Relaxed structures from a DFT study of Ni on In's site in InAl7N8 (Cm)

They can include metastable forms and reference structures, such as a clean host or a free molecule. Learned potentials proposed many of the starting structures, and made any amorphous part.

A periodic cell (Al56In7N64Ni, charge -2, atomic moments summing to 1 μB), relaxed in r2SCAN:
128
Lattice="-10.1702 -6.3149 -0.003 10.1702 -6.3149 0.003 0.0301 -6.3149 10.9582" pbc="T T T"
Al -0.034 -9.557 0.042
In -5.075 -9.478 0.005
N -2.963 -9.484 0.004
N 1.927 -9.472 0.023
N -8.067 -6.322 0.013
Al -5.143 -6.318 0.039
N -3.164 -6.314 0.029
In -0.006 -6.307 0.006
N 2.112 -6.32 0.009
Al 5.062 -6.318 0.042
N 6.982 -6.317 0.026
In -5.083 -3.161 0.006
N 1.947 -3.17 0.027
N -2.971 -3.145 0.009
Al -0.011 -3.046 0.023
Al -2.453 -11.087 0.927
Al 2.485 -11.09 0.938
Al -7.67 -7.864 0.934
Al -2.528 -7.906 0.949
Al 7.686 -7.862 0.945
Al -2.522 -4.721 0.948
N -0.621 -11.017 0.975
N -0.652 -8.022 1.004
Al 2.535 -7.905 0.951
N -5.753 -7.791 1.021
N 4.412 -7.782 1.016
N 4.416 -4.854 1.017
N -5.765 -4.848 1.018
Al 2.54 -4.735 0.953
N -0.645 -4.59 1
N -0.646 -1.64 1.031
Al -0.011 -11.071 2.689
Al -0.011 -7.927 2.748
Al 5.082 -7.875 2.75
Al 10.165 -7.881 2.729
Al -5.098 -4.754 2.748
Al 5.093 -4.759 2.747
Al -0.01 -4.704 2.746
N -3.166 -11.077 2.756
N 1.913 -11.038 2.775
N -8.254 -7.915 2.774
Al -5.092 -7.881 2.751
N -3.172 -7.879 2.764
N 1.906 -7.913 2.767
N 6.992 -7.872 2.767
N -3.175 -4.752 2.761
N 1.908 -4.72 2.768
N -0.695 -9.491 3.519
N -5.783 -6.318 3.527
N 4.378 -6.315 3.522
N -0.701 -3.147 3.526
Al 2.491 -12.631 3.648
Al -7.573 -9.47 3.648
Al -2.579 -9.484 3.642
Al 2.59 -9.482 3.647
Al 7.584 -9.465 3.649
Al -2.48 -12.631 3.652
N -0.567 -12.629 3.687
N -5.647 -9.48 3.667
N 4.517 -9.471 3.667
Al -2.483 -6.315 3.65
N -0.564 -6.316 3.664
Al 2.486 -6.316 3.653
In -5.062 -12.63 5.474
N -2.95 -12.627 5.49
Al -0.003 -12.626 5.516
N 1.953 -12.631 5.51
In -10.143 -9.471 5.473
N -8.027 -9.472 5.484
Al -5.081 -9.469 5.516
N -3.128 -9.47 5.507
In 0.022 -9.462 5.483
N 2.14 -9.475 5.482
Al 5.084 -9.476 5.516
N 7.036 -9.472 5.509
In -5.048 -6.316 5.477
N -2.936 -6.315 5.488
Al -0.005 -6.317 5.537
N 1.951 -6.315 5.508
Al -2.517 -14.205 6.439
Al 2.568 -14.211 6.439
Al -2.515 -11.05 6.441
Al 7.666 -11.052 6.45
Al -7.607 -11.05 6.443
Al 2.564 -11.048 6.437
Al 2.564 -7.899 6.44
N -0.639 -14.092 6.497
N -0.638 -11.163 6.496
N -5.724 -10.935 6.49
N 4.444 -10.941 6.495
N -5.723 -8.004 6.496
N 4.449 -8.01 6.491
Al -2.493 -7.887 6.455
N -0.617 -7.779 6.534
N -0.628 -4.839 6.504
N -3.169 -14.221 8.242
Al 0.004 -14.192 8.244
N 1.923 -14.192 8.243
Al 5.099 -14.223 8.245
N -8.245 -11.066 8.237
Al 0.002 -11.064 8.244
N 1.923 -11.069 8.242
Al -5.091 -11.037 8.242
N -3.172 -11.035 8.243
Al 5.095 -11.034 8.242
N 7 -11.028 8.244
N -3.164 -7.906 8.248
N 1.944 -7.885 8.23
Al 5.08 -7.909 8.244
Al 10.173 -11.08 8.289
Al 0.02 -7.831 8.351
N -0.698 -12.63 9.003
N -5.781 -9.468 9.004
N 4.394 -9.477 9.007
N -0.714 -6.274 9.012
Al -2.476 -15.787 9.134
N -0.563 -15.771 9.138
Al 2.497 -15.795 9.14
N -5.652 -12.63 9.139
Al -2.587 -12.628 9.137
Al 2.598 -12.63 9.137
N 4.515 -12.629 9.144
Al -2.478 -9.469 9.137
N -0.574 -9.493 9.134
Al 2.502 -9.466 9.139
Al -7.618 -12.638 9.178
Al 7.623 -12.618 9.16
Ni 0.129 -6.553 10.772

A periodic cell (Al56In7N64Ni, atomic moments summing to 2.6 μB), relaxed in r2SCAN:
128
Lattice="-10.1702 -6.3149 -0.003 10.1702 -6.3149 0.003 0.0301 -6.3149 10.9582" pbc="T T T"
In -5.078 -9.466 0.006
N -2.956 -9.486 0.011
Al -0.016 -9.512 0.02
N 1.927 -9.47 0.022
Ni -10.166 -6.316 0.001
N -8.209 -6.315 0.006
Al -5.111 -6.315 0.032
N -3.154 -6.315 0.03
In -0.001 -6.316 0.003
N 2.112 -6.315 0.006
Al 5.049 -6.315 0.036
N 6.986 -6.315 0.027
In -5.078 -3.164 0.007
N 1.927 -3.16 0.022
N -2.956 -3.145 0.012
Al -0.016 -3.119 0.02
Al -2.512 -11.083 0.934
N -0.608 -11.06 0.942
Al 2.495 -11.064 0.945
Al -7.675 -7.881 0.942
Al 7.658 -7.861 0.937
N -0.609 -1.571 0.942
N -0.652 -8.033 1.007
Al -2.53 -7.904 0.954
Al 2.543 -7.894 0.954
N -5.78 -7.769 1.002
N 4.42 -7.783 1.016
N -5.78 -4.861 1.002
N 4.42 -4.847 1.016
Al -2.53 -4.726 0.954
Al 2.543 -4.736 0.954
N -0.652 -4.597 1.007
N -3.165 -11.074 2.748
Al -0.003 -11.065 2.728
Al 5.063 -11.071 2.748
Al -5.108 -7.873 2.745
Al 10.168 -7.88 2.731
N 1.906 -11.034 2.766
N -8.264 -7.911 2.763
N -3.185 -7.877 2.755
Al -0.004 -7.918 2.75
N 1.908 -7.911 2.764
Al 5.083 -7.875 2.752
N 7.005 -7.871 2.751
N -3.185 -4.753 2.755
Al 5.083 -4.755 2.752
Al -0.004 -4.711 2.751
N 1.908 -4.718 2.764
N -0.707 -9.49 3.498
N -5.796 -6.315 3.523
N 4.384 -6.315 3.523
N -0.707 -3.14 3.499
Al -7.579 -9.471 3.65
Al -2.599 -9.477 3.64
Al 7.571 -9.468 3.644
Al -2.498 -6.315 3.648
Al 2.492 -6.315 3.65
Al -2.487 -12.63 3.653
N -0.571 -12.63 3.668
Al 2.486 -12.63 3.654
N -5.655 -9.472 3.66
Al 2.591 -9.473 3.652
N 4.516 -9.472 3.662
N -0.573 -6.315 3.662
In -5.065 -12.63 5.476
N -2.953 -12.63 5.484
Al -0.007 -12.629 5.515
N 1.947 -12.63 5.507
N -8.043 -9.473 5.481
Al -5.089 -9.473 5.513
N -3.133 -9.467 5.501
In 0.012 -9.467 5.472
N 2.127 -9.472 5.484
Al 5.08 -9.471 5.516
N 7.037 -9.477 5.504
In -5.062 -6.315 5.475
N -2.948 -6.315 5.481
Al -0.003 -6.315 5.524
N 1.947 -6.315 5.504
In 0.012 -3.163 5.473
Al -2.524 -14.208 6.434
Al 2.565 -14.211 6.436
Al -2.524 -11.051 6.434
Al 7.654 -11.057 6.444
Al -7.609 -11.048 6.433
Al 2.565 -11.048 6.435
Al -2.516 -7.887 6.441
Al 2.561 -7.896 6.436
N -0.644 -14.097 6.492
N -0.645 -11.162 6.492
N -5.729 -10.937 6.493
N 4.447 -10.937 6.497
N -5.723 -8.008 6.494
N 4.441 -8.007 6.496
N -0.636 -7.771 6.522
N -0.637 -4.858 6.523
N -3.168 -14.224 8.245
Al 0.009 -14.191 8.235
N 1.924 -14.191 8.242
Al 5.101 -14.221 8.241
N -8.242 -11.063 8.241
Al 0.009 -11.068 8.235
N 1.924 -11.068 8.242
Al -5.089 -11.035 8.24
N -3.168 -11.035 8.245
Al 5.102 -11.038 8.241
N 1.928 -7.882 8.243
Al 5.081 -7.909 8.242
Al 0.02 -17.389 8.28
N 7.024 -11.044 8.254
N -3.146 -7.901 8.251
Al 0.02 -7.87 8.279
N -0.693 -12.63 9.003
N -5.769 -9.467 9.006
N 4.401 -9.477 9.009
Al -2.474 -15.788 9.133
N -0.557 -15.782 9.14
Al 2.511 -15.784 9.133
Al -7.612 -12.63 9.148
Al -2.581 -12.63 9.133
Al 2.605 -12.63 9.131
N 4.524 -12.629 9.142
Al -2.474 -9.472 9.133
N -0.557 -9.477 9.14
Al 2.511 -9.476 9.133
N -0.634 -6.315 9.146
N -5.673 -12.63 9.155
Al 7.619 -12.63 9.17

A periodic cell (Al56In7N64Ni, charge +2, atomic moments summing to 0.9 μB), relaxed in r2SCAN:
128
Lattice="-10.1702 -6.3149 -0.003 10.1702 -6.3149 0.003 0.0301 -6.3149 10.9582" pbc="T T T"
In -5.082 -9.462 0.006
N -2.945 -9.499 0.016
N 1.919 -9.471 0.018
N -8.32 -6.313 -0.002
Al -5.115 -6.316 0.029
N -3.164 -6.316 0.023
In 0.001 -6.315 0.002
N 2.114 -6.315 0.004
Al 5.025 -6.314 0.029
N 6.976 -6.312 0.019
In -5.084 -3.169 0.006
N 1.919 -3.158 0.016
N -2.947 -3.132 0.015
Al -2.571 -11.096 0.945
N -0.592 -11.137 0.945
Al 7.593 -7.845 0.943
N -0.595 -1.484 0.922
Al 2.472 -11.027 0.971
N -0.654 -8.047 1.001
Al -7.694 -7.916 0.964
Al -2.534 -7.904 0.955
Al 2.54 -7.888 0.958
N -5.811 -7.763 0.993
N 4.42 -7.787 1.012
N -5.813 -4.869 0.991
N 4.419 -4.842 1.013
Al -2.534 -4.727 0.953
Al 2.54 -4.741 0.957
N -0.654 -4.58 0.998
N -3.17 -11.077 2.749
Al 5.054 -11.075 2.748
Al -5.116 -7.871 2.746
N -3.194 -7.879 2.746
Al -0.005 -7.918 2.748
N 7.001 -7.865 2.749
N -3.194 -4.75 2.745
Al -0.004 -4.71 2.744
Al 0.005 -14.173 2.772
Al 0.003 -11.07 2.782
N 1.898 -11.033 2.773
N -8.273 -7.908 2.766
N 1.904 -7.911 2.761
Al 5.07 -7.872 2.755
Al 5.07 -4.756 2.755
N 1.904 -4.716 2.76
N -0.717 -9.493 3.488
N -5.803 -6.315 3.52
N 4.374 -6.315 3.52
N -0.718 -3.127 3.476
Al -2.612 -9.474 3.642
Al 7.556 -9.468 3.642
Al -2.51 -6.315 3.643
N -0.582 -6.311 3.649
Al -2.502 -12.628 3.667
N -0.582 -12.626 3.681
Al 2.489 -12.629 3.667
Al -7.582 -9.478 3.655
N -5.661 -9.471 3.654
Al 2.589 -9.464 3.66
N 4.511 -9.473 3.655
Al 2.484 -6.314 3.65
N -2.963 -12.631 5.489
Al -0.011 -12.63 5.531
N 1.939 -12.631 5.509
N -8.052 -9.471 5.48
Al -5.092 -9.469 5.509
N -3.137 -9.472 5.502
In 0.008 -9.471 5.466
N 2.122 -9.476 5.484
Al 5.079 -9.477 5.511
N 7.036 -9.475 5.503
In -5.064 -6.316 5.471
N -2.95 -6.316 5.477
Al -0.003 -6.317 5.51
N 1.943 -6.315 5.502
In 5.098 -6.315 5.479
In 0.006 -3.162 5.463
Al -2.53 -14.206 6.436
Al 2.564 -14.21 6.434
Al -2.53 -11.055 6.437
Al 2.566 -11.051 6.434
Al 7.649 -11.058 6.433
Al -7.607 -11.047 6.418
Al -2.52 -7.889 6.429
Al 2.565 -7.899 6.42
N -0.649 -14.105 6.492
N -0.65 -11.158 6.493
N -5.732 -10.934 6.489
N 4.448 -10.939 6.495
N -5.725 -8.007 6.492
N 4.44 -8.012 6.492
N -0.639 -7.77 6.515
N -0.638 -4.864 6.52
Al 0.008 -14.19 8.231
N 1.921 -14.192 8.242
Al 5.096 -14.219 8.235
N -8.24 -11.058 8.234
Al 0.008 -11.076 8.229
N 1.921 -11.071 8.24
Al -5.098 -11.035 8.235
Al 5.098 -11.043 8.235
N -3.14 -7.899 8.248
Al 0.038 -7.912 8.243
N 1.93 -7.892 8.235
Al 5.074 -7.913 8.238
Al 0.038 -17.357 8.254
N -3.178 -14.229 8.25
N -3.18 -11.035 8.25
N 7.034 -11.05 8.252
N -0.694 -12.633 9.004
N -5.765 -9.465 9.006
N 4.406 -9.482 9.009
Al -2.478 -15.788 9.127
N -0.559 -15.791 9.14
Al 2.517 -15.775 9.126
Al -7.624 -12.634 9.095
Al -2.581 -12.632 9.124
Al 2.605 -12.631 9.126
N 4.527 -12.631 9.14
Al -2.479 -9.475 9.125
N -0.561 -9.475 9.135
Al 2.518 -9.488 9.124
N -5.699 -12.631 9.165
Al 7.577 -12.634 9.164
N -0.592 -6.332 9.173
Ni 10.164 -12.618 10.941
Al 0.027 -9.453 10.943
Al 0.027 -15.805 10.952

A periodic cell (Al28In3N32Ni, charge +3), relaxed in HSE06:
64
Lattice="-5.0701 6.3149 5.4776 5.0701 6.3149 -5.4776 -5.1002 6.3149 -5.4806" pbc="T T T"
Al 0.013 11.101 -8.168
N -0.711 9.531 -7.478
Al -2.599 9.51 -7.333
Al -2.523 12.642 -7.303
N -0.592 12.639 -7.271
Al -2.598 15.768 -7.33
Ni -5.09 6.325 -5.472
N -3.28 6.325 -5.461
Al -0.083 6.327 -5.471
N 1.852 6.322 -5.454
N -3.149 9.506 -5.471
In -0.022 9.497 -5.488
N 2.113 9.453 -5.46
In -5.088 12.64 -5.482
N -2.983 12.638 -5.476
N -3.149 15.775 -5.468
N -5.655 7.791 -4.621
Al 2.476 7.859 -4.558
N -5.653 17.487 -4.622
N -0.737 7.789 -4.511
Al -2.604 7.968 -4.501
N -5.734 10.899 -4.483
Al -2.538 11.087 -4.511
Al -2.538 14.191 -4.514
N -5.734 14.379 -4.48
N -0.651 11.188 -4.404
Al -0.031 4.785 -2.756
N 1.912 4.777 -2.755
Al -0.032 7.866 -2.756
N 1.912 7.875 -2.757
N -3.179 4.721 -2.706
Al -5.058 7.862 -2.69
N -3.18 7.926 -2.706
Al -5.102 11.028 -2.73
Al 0.037 11.012 -2.692
N -3.167 11.067 -2.696
N -3.168 14.214 -2.699
Al -5.103 14.251 -2.727
N -0.702 6.325 -1.958
N -5.781 9.434 -2.001
Al -7.635 12.639 -1.899
Al -2.499 3.155 -1.819
N -0.576 3.19 -1.832
Al -2.581 6.324 -1.821
Al -2.498 9.493 -1.822
N -0.575 9.461 -1.831
N -5.725 12.638 -1.825
Al -2.671 12.642 -1.777
N -0.604 12.639 -1.664
Al 0.041 3.19 -0.046
N -3.125 6.326 0.032
In -5.093 9.466 -0.01
N -2.958 9.512 0.014
Al 0.041 9.457 -0.045
Al -5.077 6.326 0.072
Al -2.52 4.731 0.945
Al -2.521 7.922 0.946
Al -2.592 11.103 0.922
Al -7.672 10.998 0.977
N -5.805 11.178 0.966
N -5.721 7.777 1.076
N -3.154 4.744 2.762
N -3.155 7.903 2.763
Al -5.034 7.953 2.787

A periodic cell (Al28In3N32Ni, charge +2, net moment 1 μB), relaxed in HSE06:
64
Lattice="-5.0701 6.3149 5.4776 5.0701 6.3149 -5.4776 -5.1002 6.3149 -5.4806" pbc="T T T"
Al -0.002 11.087 -8.174
N -0.715 9.514 -7.464
Al -2.607 9.498 -7.323
Al -2.518 12.633 -7.297
N -0.591 12.634 -7.262
Al -2.606 15.771 -7.323
Al -0.061 6.318 -5.46
N 1.878 6.321 -5.463
N 2.125 9.441 -5.456
Al -5.072 9.466 -5.504
N -3.154 9.492 -5.463
In -0.011 9.48 -5.482
In -5.092 12.634 -5.473
N -2.986 12.635 -5.471
Al -5.072 15.802 -5.504
N -3.154 15.776 -5.463
N -3.239 6.318 -5.45
N -5.656 7.804 -4.553
N -5.657 17.464 -4.554
N -0.732 7.778 -4.502
Al 2.512 7.85 -4.539
Al -2.61 7.937 -4.5
N -5.737 10.892 -4.476
Al -2.541 11.073 -4.514
Al -2.542 14.195 -4.512
N -5.739 14.377 -4.477
N -0.655 11.171 -4.43
Al -0.03 7.866 -2.751
N -3.181 4.72 -2.692
Al -0.031 4.773 -2.75
N 1.908 4.769 -2.742
Al -5.07 7.865 -2.695
N -3.179 7.919 -2.693
N 1.909 7.869 -2.74
Al -5.106 11.026 -2.721
Al 0.013 11.043 -2.699
N -3.174 11.056 -2.699
Al -5.106 14.241 -2.722
N -3.174 14.212 -2.697
N -0.701 6.32 -1.953
N -5.784 9.439 -1.985
Al -7.655 12.634 -1.867
Al -2.495 3.152 -1.819
N -0.573 3.174 -1.828
Al -2.584 6.319 -1.811
Al -2.496 9.487 -1.819
N -0.574 9.464 -1.828
N -5.727 12.634 -1.813
Al -2.615 12.634 -1.799
N -0.62 12.634 -1.774
N -3.127 6.318 0.041
In -5.079 9.473 -0.005
N -2.944 9.512 0.022
Ni -0.017 12.634 -0.03
Al -5.084 6.321 0.068
Al -2.559 11.105 0.937
Al -2.524 4.721 0.955
N -5.726 7.784 1.049
Al -2.526 7.916 0.954
Al -7.68 11.015 0.979
N -5.802 11.175 0.976
N -3.162 4.74 2.763
Al -5.057 7.91 2.779
N -3.161 7.898 2.764

A periodic cell (Al28In3N32Ni, charge +1, net moment 2 μB), relaxed in HSE06:
64
Lattice="-5.0701 6.3149 5.4776 5.0701 6.3149 -5.4776 -5.1002 6.3149 -5.4806" pbc="T T T"
Al -0.01 11.083 -8.193
N -0.718 9.507 -7.464
Al -2.612 9.486 -7.322
Al -2.52 12.63 -7.297
N -0.593 12.63 -7.261
Al -2.611 15.773 -7.321
Al -0.064 6.314 -5.459
N 1.871 6.316 -5.46
Al -5.087 9.43 -5.49
N 2.114 9.445 -5.465
N -3.158 9.477 -5.461
In -0.012 9.479 -5.482
In -5.095 12.63 -5.473
N -2.988 12.629 -5.467
Al -5.081 15.826 -5.493
N -3.155 15.781 -5.461
Al -0.017 12.632 -5.41
N -5.71 7.808 -4.536
N -0.712 7.781 -4.491
Al -2.596 7.891 -4.527
Al 2.519 7.851 -4.538
N -5.739 10.885 -4.481
Al -2.545 11.058 -4.513
Al -2.545 14.2 -4.513
N -5.739 14.376 -4.48
N -5.705 17.449 -4.538
N -0.659 11.167 -4.432
N -3.182 4.721 -2.706
Al -0.028 4.759 -2.744
N 1.902 4.764 -2.729
Al -5.083 7.864 -2.715
N -3.184 7.909 -2.708
Al -0.027 7.869 -2.744
N 1.902 7.867 -2.73
Al -5.102 11.025 -2.725
N -3.176 11.046 -2.701
Al 0.006 11.065 -2.689
Al -5.101 14.235 -2.725
N -3.176 14.214 -2.701
N -0.705 6.315 -1.952
N -5.787 9.44 -1.983
Al -2.499 3.154 -1.826
N -0.576 3.161 -1.824
Al -2.591 6.315 -1.818
Al -2.497 9.476 -1.827
N -0.575 9.469 -1.825
Al -7.635 12.628 -1.832
N -5.704 12.63 -1.827
Al -2.595 12.63 -1.796
N -0.652 12.629 -1.784
N -3.129 6.315 0.039
In -5.079 9.464 -0.004
N -2.952 9.501 0.012
N -8.235 12.625 -0.001
Al -2.557 11.096 0.94
Al -2.529 4.715 0.955
N -5.73 7.779 1.049
Al -2.529 7.915 0.955
Al -7.666 11.054 0.95
N -5.781 11.162 0.987
N -3.161 4.742 2.761
Al -5.065 7.879 2.792
N -3.161 7.887 2.762
Ni -5.056 6.317 5.462

A periodic cell (Al28In3N32Ni, net moment 3 μB), relaxed in HSE06:
64
Lattice="-5.0701 6.3149 5.4776 5.0701 6.3149 -5.4776 -5.1002 6.3149 -5.4806" pbc="T T T"
Al -0.026 11.064 -8.228
N -0.721 9.496 -7.452
Al -2.616 9.484 -7.316
Al -2.518 12.63 -7.307
N -0.594 12.63 -7.282
Al -2.616 15.776 -7.316
Ni -5.092 6.315 -5.475
N -3.141 6.315 -5.472
N 1.89 6.315 -5.453
Al -5.107 9.44 -5.461
N -3.16 9.482 -5.459
In -0.009 9.479 -5.48
N 2.11 9.459 -5.466
In -5.092 12.63 -5.481
N -2.982 12.63 -5.472
Al -5.107 15.819 -5.461
N -3.16 15.777 -5.459
Al -0.049 6.315 -5.449
Al -0.027 12.63 -5.425
N -0.705 7.783 -4.487
N -5.697 7.881 -4.544
Al -2.598 7.883 -4.537
Al 2.562 7.866 -4.546
N -5.742 10.917 -4.473
Al -2.545 11.057 -4.517
Al -2.545 14.203 -4.517
N -5.742 14.342 -4.473
N -5.697 17.378 -4.544
N -0.66 11.167 -4.434
Al -5.096 7.88 -2.75
N -3.186 4.718 -2.711
Al -0.024 4.757 -2.743
N 1.907 4.76 -2.736
N -3.186 7.911 -2.711
Al -0.024 7.873 -2.743
N 1.907 7.87 -2.736
Al -5.105 11.031 -2.721
N -3.177 11.045 -2.703
Al -0.008 11.075 -2.678
Al -5.105 14.228 -2.721
N -3.177 14.214 -2.703
N -0.71 6.315 -1.959
N -5.792 9.449 -1.975
Al -2.501 3.158 -1.826
N -0.579 3.166 -1.821
Al -2.602 6.315 -1.826
Al -2.501 9.471 -1.826
N -0.579 9.463 -1.821
Al -7.636 12.63 -1.813
N -5.701 12.63 -1.815
Al -2.579 12.63 -1.794
N -0.657 12.63 -1.803
N -3.14 6.315 0.033
In -5.079 9.466 -0.003
N -2.96 9.486 0.012
Al -7.668 11.062 0.941
Al -2.508 11.079 0.932
Al -2.527 4.725 0.959
N -5.73 7.778 1.043
Al -2.527 7.905 0.959
N -5.775 11.161 0.991
N -3.166 4.746 2.765
Al -5.078 7.869 2.8
N -3.166 7.884 2.765

A periodic cell (Al28In3N32Ni, charge -1, net moment 2 μB), relaxed in HSE06:
64
Lattice="-5.0701 6.3149 5.4776 5.0701 6.3149 -5.4776 -5.1002 6.3149 -5.4806" pbc="T T T"
Al -0.032 11.059 -8.236
N -0.725 9.486 -7.441
Al -2.619 9.479 -7.31
Al -2.514 12.63 -7.305
N -0.595 12.63 -7.278
Al -2.619 15.781 -7.31
N -3.073 6.315 -5.47
N 1.897 6.315 -5.454
N -3.163 9.478 -5.455
In -0.002 9.466 -5.482
N 2.111 9.461 -5.467
In -5.087 12.63 -5.481
N -2.979 12.63 -5.469
N -3.163 15.781 -5.455
Al -0.051 6.315 -5.443
Al -5.118 9.423 -5.44
Al -0.033 12.63 -5.431
Al -5.118 15.837 -5.44
N -0.694 7.786 -4.473
N -5.71 7.925 -4.5
Al -2.599 7.862 -4.541
Al 2.588 7.869 -4.538
N -5.744 10.929 -4.475
Al -2.543 11.049 -4.519
N -0.659 11.154 -4.458
Al -2.543 14.211 -4.519
N -5.744 14.331 -4.476
N -5.71 17.334 -4.5
Al -5.102 7.885 -2.759
N -3.184 4.719 -2.705
Al -0.022 4.752 -2.734
N 1.903 4.759 -2.725
N -3.184 7.91 -2.705
Al -0.022 7.878 -2.734
N 1.903 7.871 -2.725
Al -5.109 11.031 -2.723
N -3.186 11.036 -2.709
Al -0.019 11.088 -2.691
Al -5.109 14.229 -2.723
N -3.186 14.223 -2.709
N -0.71 6.315 -1.955
N -5.795 9.459 -1.963
N -0.697 12.63 -1.915
Al -2.5 3.159 -1.826
N -0.579 3.161 -1.819
Al -2.605 6.315 -1.826
Al -2.5 9.47 -1.826
N -0.579 9.468 -1.818
Al -7.635 12.63 -1.793
N -5.689 12.63 -1.819
Al -2.57 12.63 -1.81
N -3.143 6.315 0.034
In -5.072 9.478 -0.004
N -2.959 9.483 0.01
Ni -0.003 12.63 -0.034
Al -7.67 11.082 0.937
Al -2.482 11.076 0.939
Al -2.527 4.726 0.96
N -5.729 7.791 1.02
Al -2.527 7.904 0.96
N -5.764 11.159 1.005
N -3.168 4.747 2.762
Al -5.089 7.856 2.786
N -3.169 7.883 2.762

A periodic cell (Al28In3N32Ni, charge -2, net moment 1 μB), relaxed in HSE06:
64
Lattice="-5.0701 6.3149 5.4776 5.0701 6.3149 -5.4776 -5.1002 6.3149 -5.4806" pbc="T T T"
Al -0.04 11.066 -8.228
N -0.726 9.489 -7.42
Al -2.617 9.484 -7.301
Al -2.512 12.638 -7.3
N -0.595 12.638 -7.265
Al -2.616 15.788 -7.313
N -2.972 6.318 -5.475
N 1.874 6.32 -5.452
N -3.162 9.489 -5.45
In -0.001 9.476 -5.463
N 2.106 9.469 -5.474
In -5.083 12.642 -5.481
N -2.974 12.635 -5.461
N -3.152 15.779 -5.455
Al -0.075 6.321 -5.442
Al -5.126 9.403 -5.434
Al -0.033 12.635 -5.416
Al -5.113 15.888 -5.448
N -0.694 7.796 -4.463
Al -2.608 7.864 -4.545
Al 2.61 7.866 -4.548
N -5.73 7.957 -4.492
N -5.739 10.942 -4.485
Al -2.533 11.054 -4.509
Al -2.536 14.218 -4.514
N -5.739 14.343 -4.486
N -0.65 11.161 -4.436
N -5.748 17.293 -4.446
Al -5.114 7.888 -2.783
N -3.187 4.728 -2.706
Al -0.022 4.759 -2.726
N 1.898 4.767 -2.71
N -3.19 7.915 -2.705
Al -0.022 7.884 -2.731
N 1.902 7.874 -2.72
Al -5.112 11.036 -2.73
N -3.193 11.041 -2.709
Al -5.115 14.243 -2.729
N -3.198 14.241 -2.713
Al -0.014 11.117 -2.63
N -0.715 6.322 -1.951
N -5.795 9.468 -1.961
N -0.743 12.666 -1.958
Al -2.503 3.169 -1.828
N -0.584 3.178 -1.817
Al -2.61 6.323 -1.828
Al -2.505 9.475 -1.827
N -0.591 9.462 -1.822
Al -7.634 12.632 -1.791
N -5.679 12.638 -1.835
Al -2.582 12.646 -1.804
Ni 0.101 12.416 -0.174
N -3.142 6.325 0.035
In -5.073 9.485 -0.007
N -2.965 9.491 0.008
Al -7.666 11.09 0.929
Al -2.486 11.088 0.945
Al -2.52 4.728 0.954
N -5.723 7.803 1.023
Al -2.519 7.918 0.959
N -5.754 11.156 1.016
N -3.156 4.75 2.75
Al -5.094 7.867 2.806
N -3.166 7.893 2.76

A periodic cell (Al28In3N32Ni, charge -3), relaxed in HSE06:
64
Lattice="-5.0701 6.3149 5.4776 5.0701 6.3149 -5.4776 -5.1002 6.3149 -5.4806" pbc="T T T"
Al -0.05 11.074 -8.249
N -0.728 9.503 -7.414
Al -2.614 9.495 -7.31
Al -2.508 12.639 -7.289
Al -2.614 15.783 -7.31
N -0.593 12.638 -7.249
In -0.002 9.491 -5.457
N 2.103 9.454 -5.477
In -5.079 12.638 -5.474
N -2.91 6.324 -5.383
Al -0.141 6.323 -5.433
N 1.816 6.324 -5.432
Al -5.113 9.367 -5.441
N -3.148 9.5 -5.445
N -2.969 12.639 -5.45
Al -0.032 12.639 -5.39
N -3.148 15.777 -5.446
Al -5.114 15.907 -5.44
N -5.738 7.95 -4.476
Al -2.6 7.886 -4.516
Al 2.605 7.852 -4.547
N -5.734 10.928 -4.497
Al -2.531 11.062 -4.488
Al -2.531 14.215 -4.487
N -5.734 14.347 -4.497
N -5.738 17.324 -4.475
N -0.691 7.82 -4.441
N -0.646 11.166 -4.411
Al -5.121 7.888 -2.772
N -3.195 4.723 -2.684
Al -0.018 4.755 -2.717
N 1.9 4.781 -2.706
N -3.195 7.925 -2.685
Al -0.018 7.893 -2.717
N 1.9 7.867 -2.706
Al -5.157 11.034 -2.723
N -3.244 11.03 -2.711
Al -5.158 14.242 -2.724
N -3.245 14.247 -2.71
Al 0 11.149 -2.571
N -0.895 12.638 -1.965
N -0.716 6.324 -1.946
N -5.799 9.459 -1.937
Al -2.51 3.155 -1.823
N -0.592 3.183 -1.808
Al -2.613 6.324 -1.824
Al -2.51 9.492 -1.823
N -0.592 9.465 -1.808
Al -7.77 12.639 -1.759
N -5.722 12.639 -1.831
Al -2.683 12.638 -1.787
N -3.137 6.323 0.036
In -5.072 9.471 0.021
N -2.967 9.508 0
Al -2.51 4.712 0.943
Al -2.51 7.935 0.942
Al -2.465 11.11 0.93
Al -7.671 11.076 0.962
N -5.762 11.142 1.037
N -5.716 7.796 1.068
N -3.136 4.711 2.715
N -3.134 7.938 2.714
Al -5.068 7.813 2.909
Ni -4.735 6.332 4.97
